Relaxed crystal structures

Li2MgZn (F-43m), relaxed in PBEsol:
{"group": "F-43m", "cell": {"a": 6.465}, "sites": [["Zn", "4a", 0, 0, 0], ["Mg", "4c", 0.25, 0.25, 0.25], ["Li", "4b", 0.5, 0.5, 0.5], ["Li", "4d", 0.75, 0.75, 0.75]]}

Li4ZnAl (P3m1), relaxed in r2SCAN:
{"group": "P3m1", "cell": {"a": 4.422, "c": 5.639}, "sites": [["Zn", "1b", "1/3", "2/3", 0.06], ["Al", "1c", "2/3", "1/3", 0.9126], ["Li", "1a", 0, 0, 0.1985], ["Li", "1a", 0, 0, 0.749], ["Li", "1c", "2/3", "1/3", 0.3901], ["Li", "1b", "1/3", "2/3", 0.5928]]}

Li5Si (P6/mmm), relaxed in r2SCAN:
{"group": "P6/mmm", "cell": {"a": 4.45, "c": 5.475}, "sites": [["Li", "1a", 0, 0, 0], ["Li", "4h", "1/3", "2/3", 0.2846], ["Si", "1b", 0, 0, 0.5]]}
